Relaxed structures: Pm-3m HfRu(100) on Pnma Sr3SiO(010)

5 cells of HfRu(100) on 1 of Sr3SiO(010), with [02-1] along [100]; the film is strained by −1.1% and −1.3% in the plane and +0.8% along its normal. The learned potential PET-MAD placed the film on the substrate, for up to three pairs of terminations. DFT then relaxed up to 6 Å on each side of the interface, with the rest of the substrate held and the rest of the film rigid, and the same atoms of each slab alone.

The interface (20 Hf, 10 O, 20 Ru, 10 Si and 30 Sr atoms), relaxed in r2SCAN+rVV10:
90
Lattice="7.1072 0 0 0 7.1204 0 0 0 51.2" pbc="T T F"
O 3.628 3.911 6.526
Sr 5.492 5.003 6.726
Sr 2.027 5.37 6.778
Sr 3.47 2.804 8.566
Sr 7.014 0.597 8.838
Si 0.224 3.663 8.902
Si 3.832 6.901 8.87
Sr 5.518 5.107 10.994
Sr 1.991 5.497 10.981
O 0.019 0.048 11.31
O 3.568 3.507 11.377
Sr 5.12 1.578 11.654
Sr 1.601 1.992 11.658
Si 3.437 0.025 13.853
Si 6.99 3.535 13.853
Sr 3.598 3.958 13.853
Sr 0.044 6.723 13.853
Sr 5.154 1.602 16.077
Sr 1.6 1.958 16.077
O 0 0 16.367
O 3.554 3.56 16.367
Sr 5.507 5.162 16.657
Sr 1.954 5.519 16.657
Sr 7.063 0.398 18.881
Sr 3.509 3.163 18.881
Si 0.117 3.585 18.881
Si 3.671 7.096 18.881
Sr 5.507 5.162 21.106
Sr 1.954 5.519 21.106
O 0 0 21.396
O 3.554 3.56 21.396
Sr 5.154 1.602 21.686
Sr 1.6 1.958 21.686
Si 3.437 0.025 23.91
Si 6.99 3.535 23.91
Sr 3.598 3.958 23.91
Sr 0.044 6.723 23.91
Sr 1.733 1.81 26.192
Sr 5.255 1.762 26.21
O 3.507 3.572 26.347
O 7.066 7.105 26.45
Sr 1.777 5.351 26.646
Sr 5.307 5.276 26.666
Si 3.575 0.065 28.512
Si 0.029 3.469 28.51
Sr 6.967 0.344 29.024
Sr 3.284 3.135 29.292
Sr 6.201 4.162 31.328
Sr 2.992 6.214 31.347
O 3.842 4.012 31.403
Ru 3.764 3.875 33.443
Ru 5.285 6.777 33.534
Ru 2.306 1.09 33.585
Ru 6.677 2.342 33.604
Ru 0.924 5.346 33.572
Hf 4.481 1.757 34.886
Hf 1.655 3.201 34.922
Hf 5.885 4.573 34.876
Hf 3.099 6.025 34.88
Hf 0.24 0.297 34.982
Ru 2.36 1.035 36.638
Ru 6.617 2.459 36.638
Ru 3.777 3.879 36.618
Ru 0.939 5.301 36.639
Ru 5.194 6.722 36.626
Hf 0.222 0.32 38.187
Hf 4.486 1.747 38.164
Hf 1.646 3.171 38.174
Hf 5.906 4.59 38.163
Hf 3.069 6.016 38.164
Ru 2.354 1.033 39.83
Ru 6.619 2.457 39.83
Ru 3.776 3.881 39.83
Ru 0.933 5.305 39.83
Ru 5.197 6.729 39.83
Hf 0.224 0.321 41.444
Hf 4.488 1.745 41.444
Hf 1.645 3.169 41.444
Hf 5.91 4.593 41.444
Hf 3.067 6.017 41.444
Ru 2.353 1.036 43.138
Ru 6.618 2.46 43.138
Ru 3.775 3.884 43.138
Ru 0.932 5.309 43.138
Ru 5.196 6.733 43.138
Hf 0.224 0.32 44.714
Hf 4.489 1.744 44.714
Hf 1.646 3.168 44.714
Hf 5.91 4.592 44.714
Hf 3.067 6.016 44.714

The strained slab of Pm-3m HfRu(100) alone (20 Hf and 20 Ru atoms), relaxed in r2SCAN+rVV10:
40
Lattice="7.1072 0 0 0 7.1204 0 0 0 25.6" pbc="T T F"
Ru 2.283 1.034 7.23
Ru 6.547 2.458 7.23
Ru 3.704 3.883 7.23
Ru 0.862 5.307 7.23
Ru 5.126 6.731 7.23
Hf 0.152 0.324 8.552
Hf 4.416 1.748 8.552
Hf 1.573 3.172 8.552
Hf 5.838 4.596 8.552
Hf 2.995 6.02 8.552
Ru 2.283 1.036 10.284
Ru 6.547 2.46 10.284
Ru 3.704 3.884 10.284
Ru 0.861 5.308 10.284
Ru 5.125 6.732 10.284
Hf 0.149 0.327 11.818
Hf 4.414 1.751 11.818
Hf 1.571 3.175 11.818
Hf 5.835 4.599 11.818
Hf 2.992 6.024 11.818
Ru 2.28 1.039 13.486
Ru 6.544 2.463 13.486
Ru 3.701 3.888 13.486
Ru 0.858 5.312 13.486
Ru 5.123 6.736 13.486
Hf 0.149 0.328 15.101
Hf 4.413 1.752 15.101
Hf 1.571 3.176 15.101
Hf 5.835 4.6 15.101
Hf 2.992 6.024 15.101
Ru 2.279 1.043 16.795
Ru 6.543 2.467 16.795
Ru 3.7 3.891 16.795
Ru 0.857 5.315 16.795
Ru 5.122 6.739 16.795
Hf 0.15 0.326 18.37
Hf 4.414 1.75 18.37
Hf 1.571 3.175 18.37
Hf 5.835 4.599 18.37
Hf 2.992 6.023 18.37

The interface (20 Hf, 10 O, 20 Ru, 10 Si and 30 Sr atoms), relaxed in r2SCAN+rVV10:
90
Lattice="7.1072 0 0 0 7.1204 0 0 0 51.84" pbc="T T F"
O 3.628 3.911 6.804
Sr 5.492 5.003 7.004
Sr 2.027 5.37 7.057
Sr 3.47 2.804 8.845
Sr 7.014 0.597 9.117
Si 3.832 6.901 9.149
Si 0.224 3.663 9.181
Sr 5.518 5.107 11.273
Sr 1.991 5.497 11.26
O 0.019 0.048 11.588
O 3.568 3.507 11.655
Sr 5.12 1.578 11.932
Sr 1.601 1.992 11.937
Si 3.437 0.025 14.132
Si 6.99 3.535 14.132
Sr 3.598 3.958 14.132
Sr 0.044 6.723 14.132
Sr 5.154 1.602 16.356
Sr 1.6 1.958 16.356
O 0 0 16.646
O 3.554 3.56 16.646
Sr 5.507 5.162 16.936
Sr 1.954 5.519 16.936
Sr 7.063 0.398 19.16
Sr 3.509 3.163 19.16
Si 0.117 3.585 19.16
Si 3.671 7.096 19.16
Sr 5.507 5.162 21.384
Sr 1.954 5.519 21.384
O 0 0 21.674
O 3.554 3.56 21.674
Sr 5.154 1.602 21.964
Sr 1.6 1.958 21.964
Si 3.437 0.025 24.189
Si 6.99 3.535 24.189
Sr 3.598 3.958 24.189
Sr 0.044 6.723 24.189
Sr 5.192 1.646 26.385
Sr 1.645 1.921 26.361
O 0.004 0.035 26.734
O 3.554 3.507 26.68
Sr 5.458 5.17 26.97
Sr 1.92 5.454 26.98
Si 0.204 3.613 28.953
Si 3.78 6.916 29.079
Sr 6.984 0.642 29.283
Sr 3.38 2.754 29.488
Sr 5.526 4.931 31.049
Sr 1.966 5.436 31.038
O 3.555 3.834 31.825
Hf 3.351 3.719 33.8
Hf 1.842 0.896 33.92
Hf 6.296 2.38 33.931
Hf 4.781 6.739 33.999
Hf 0.432 5.272 34.068
Ru 6.872 0.261 35.546
Ru 4.048 1.668 35.476
Ru 1.21 3.076 35.491
Ru 5.443 4.516 35.472
Ru 2.63 5.937 35.464
Hf 1.916 0.957 37.202
Hf 6.164 2.388 37.198
Hf 3.322 3.804 37.168
Hf 0.488 5.224 37.222
Hf 4.747 6.651 37.208
Ru 6.882 0.248 38.769
Ru 4.035 1.672 38.757
Ru 1.198 3.093 38.76
Ru 5.454 4.514 38.758
Ru 2.619 5.941 38.758
Hf 1.906 0.957 40.446
Hf 6.17 2.381 40.446
Hf 3.327 3.805 40.446
Hf 0.484 5.229 40.446
Hf 4.749 6.654 40.446
Ru 6.881 0.248 41.994
Ru 4.038 1.672 41.994
Ru 1.195 3.096 41.994
Ru 5.459 4.521 41.994
Ru 2.616 5.945 41.994
Hf 1.908 0.96 43.715
Hf 6.172 2.384 43.715
Hf 3.329 3.808 43.715
Hf 0.486 5.232 43.715
Hf 4.751 6.656 43.715
Ru 6.881 0.25 45.044
Ru 4.038 1.674 45.044
Ru 1.195 3.098 45.044
Ru 5.46 4.522 45.044
Ru 2.617 5.946 45.044

The strained slab of Pm-3m HfRu(100) alone (20 Hf and 20 Ru atoms), relaxed in r2SCAN+rVV10:
40
Lattice="7.1072 0 0 0 7.1204 0 0 0 25.6" pbc="T T F"
Hf 1.915 0.953 7.29
Hf 6.18 2.377 7.29
Hf 3.337 3.801 7.29
Hf 0.494 5.225 7.29
Hf 4.758 6.649 7.29
Ru 6.881 0.226 8.797
Ru 4.038 1.65 8.797
Ru 1.194 3.074 8.797
Ru 5.459 4.498 8.797
Ru 2.616 5.922 8.797
Hf 1.906 0.937 10.522
Hf 6.171 2.361 10.522
Hf 3.328 3.785 10.522
Hf 0.485 5.21 10.522
Hf 4.749 6.634 10.522
Ru 6.881 0.225 12.077
Ru 4.038 1.649 12.077
Ru 1.195 3.073 12.077
Ru 5.459 4.497 12.077
Ru 2.616 5.921 12.077
Hf 1.907 0.939 13.766
Hf 6.171 2.363 13.766
Hf 3.328 3.787 13.766
Hf 0.485 5.212 13.766
Hf 4.75 6.636 13.766
Ru 6.882 0.23 15.314
Ru 4.039 1.654 15.314
Ru 1.196 3.079 15.314
Ru 5.46 4.503 15.314
Ru 2.617 5.927 15.314
Hf 1.909 0.942 17.036
Hf 6.173 2.366 17.036
Hf 3.33 3.79 17.036
Hf 0.487 5.214 17.036
Hf 4.752 6.638 17.036
Ru 6.882 0.232 18.365
Ru 4.039 1.656 18.365
Ru 1.196 3.08 18.365
Ru 5.461 4.504 18.365
Ru 2.618 5.928 18.365
